Relaxed structures from a DFT study of the aqueous cleavage of the Si-O bond of SiF-O at a corner of the cage Si4O6, whose other corners bear H (a cluster model of SiO2) by acid hydrolysis with H3O⁺; 3 further explicit waters

They can include metastable forms and fragments. Learned potentials proposed many of the starting structures.

The reactants' complex (1 F, 12 H, 10 O and 4 Si atoms, charge +1, singlet), relaxed in B3LYP-D4 in a continuum of water:
27
pbc="F F F"
F -1.564 -1.979 1.871
Si -1.502 -0.523 1.285
O -0.095 0.234 1.668
Si 0.101 1.797 1.101
O -1.24 2.599 1.635
Si -2.746 2.009 1.264
O -2.731 1.849 -0.387
Si -1.529 0.977 -1.11
O -0.113 1.644 -0.543
O -1.586 -0.517 -0.356
O -2.71 0.436 1.82
O 2.189 -1.609 -0.992
O 2.351 -1.311 1.558
O 2.178 0.734 -2.057
O -0.077 -2.711 -1.51
H 1.37 2.394 1.482
H -3.85 2.794 1.787
H -1.608 0.897 -2.558
H 2.25 -1.515 0.027
H -0.761 -2.059 -1.268
H 2.207 -0.67 -1.403
H 1.529 -0.862 1.833
H 2.371 -2.145 2.053
H 1.489 1.249 -1.595
H 3.002 1.231 -1.929
H 1.291 -2.045 -1.223
H -0.217 -2.898 -2.452

The products' complex (1 F, 12 H, 10 O and 4 Si atoms, charge +1, singlet), relaxed in B3LYP-D4 in a continuum of water:
27
pbc="F F F"
F 0.607 3.267 -1.792
Si 0.198 1.977 -0.951
O 1.387 1.699 0.134
Si 1.313 1.575 1.78
O 0.011 2.509 2.203
Si -1.447 2.147 1.51
O -1.702 0.559 1.855
Si -0.622 -0.663 2.102
O 0.872 0.039 2.157
O -0.674 -1.692 0.829
O -1.172 2.273 -0.116
O 1.533 -2.61 -0.223
O -1.921 -0.969 -1.411
O 2.056 -1.109 -2.108
O 0.02 0.756 -1.989
H 2.56 1.975 2.416
H -2.542 3.001 1.946
H -0.882 -1.381 3.346
H 1.392 -3.521 -0.538
H -2.076 -1.684 -2.051
H 1.753 -1.973 -1.074
H -2.787 -0.551 -1.27
H -1.203 -1.457 0.013
H 2.043 -1.568 -2.964
H 1.351 -0.42 -2.158
H -0.738 0.117 -1.85
H 0.669 -2.295 0.205

An intermediate (1 F, 12 H, 10 O and 4 Si atoms, charge +1, singlet), relaxed in B3LYP-D4 in a continuum of water:
27
pbc="F F F"
F 0.886 3.041 -0.047
Si 1.028 1.447 0.171
O 2.577 1.428 -0.58
Si 3.447 0.077 -0.861
O 2.436 -0.921 -1.735
Si 0.926 -1.153 -1.104
O 1.182 -1.726 0.433
Si 2.175 -0.871 1.46
O 3.588 -0.676 0.619
O 1.484 0.623 1.551
O 0.288 0.364 -0.89
O -2.247 0.894 -1.804
O -1.843 -0.623 1.754
O -3.463 -0.613 -0.277
O -0.665 1.675 1.065
H 4.732 0.287 -1.514
H 0.072 -2.013 -1.91
H 2.351 -1.513 2.755
H -2.347 0.675 -2.744
H -1.296 0.747 -1.584
H -2.954 0.024 -0.991
H -2.265 -0.64 2.63
H -1.233 -1.382 1.739
H -3.55 -1.505 -0.66
H -2.864 -0.685 0.542
H -1.107 0.829 1.367
H -1.34 2.212 0.615

An intermediate (1 F, 12 H, 10 O and 4 Si atoms, charge +1, singlet), relaxed in B3LYP-D4 in a continuum of water:
27
pbc="F F F"
F -0.689 0.505 1.364
Si -0.774 0.456 -0.319
O -0.941 0.214 -2.065
Si -0.248 1.09 -3.239
O -0.657 2.676 -2.926
Si -0.413 3.159 -1.359
O 1.208 2.881 -1.087
Si 1.826 1.372 -1.376
O 1.393 1.016 -2.929
O 0.953 0.349 -0.4
O -1.2 2.089 -0.401
O -1.976 -2.3 1.896
O 0.406 -2.178 2.985
O -1.809 -0.869 -0.113
O 2.102 -1.15 1.329
H -0.568 0.691 -4.605
H -0.791 4.548 -1.125
H 3.26 1.276 -1.132
H -2.64 -1.944 2.514
H -1.932 -1.666 1.036
H -1.075 -2.269 2.358
H 0.707 -3.056 3.28
H 0.386 -1.629 3.79
H -2.11 -1.281 -0.938
H 1.625 -0.543 0.647
H 2.537 -1.874 0.839
H 1.421 -1.565 1.975

An intermediate (1 F, 12 H, 10 O and 4 Si atoms, charge +1, singlet), relaxed in B3LYP-D4 in a continuum of water:
27
pbc="F F F"
F -1.228 0.995 -1.117
Si -0.832 -0.149 0.022
O 0.825 0.485 0.22
Si 1.619 0.541 1.665
O 1.605 -1.005 2.258
Si 0.107 -1.722 2.392
O -0.752 -0.709 3.39
Si -0.921 0.855 2.842
O 0.647 1.404 2.69
O -1.505 0.756 1.331
O -0.568 -1.6 0.917
O -2.583 -0.883 -0.363
O -0.269 -1.168 -1.473
O 0.711 0.147 -3.602
O 1.82 1.607 -1.798
H 2.962 1.098 1.548
H 0.188 -3.084 2.908
H -1.709 1.68 3.751
H -2.955 -1.43 0.351
H 0.312 -1.919 -1.271
H 0.052 0.574 -4.176
H 1.427 1.111 -2.6
H -3.264 -0.236 -0.615
H 1.302 -0.349 -4.194
H 0.071 -0.708 -2.29
H 1.401 1.171 -0.94
H 1.533 2.538 -1.844

An intermediate (1 F, 12 H, 10 O and 4 Si atoms, charge +1, singlet), relaxed in B3LYP-D4 in a continuum of water:
27
pbc="F F F"
F -1.212 -1.324 0.927
Si -0.887 -0.342 -0.363
O -0.216 -1.629 -1.281
Si 1.054 -1.628 -2.29
O 0.828 -0.354 -3.336
Si 0.497 1.105 -2.621
O 1.822 1.401 -1.649
Si 2.231 0.26 -0.543
O 2.362 -1.158 -1.361
O 0.828 0.086 0.392
O -0.729 0.844 -1.585
O 1.074 -0.236 2.908
O -1.467 0.844 3.197
O -1.607 0.995 0.671
O -2.624 -0.7 -0.989
H 1.297 -2.89 -2.978
H 0.265 2.176 -3.58
H 3.379 0.589 0.29
H 1.191 -1.165 3.17
H 1.842 0.236 3.27
H 0.926 -0.064 1.41
H -1.481 1.711 3.632
H -0.553 0.501 3.313
H -1.572 0.96 1.707
H -1.444 1.901 0.363
H -3.027 -1.55 -0.734
H -2.776 -0.571 -1.942
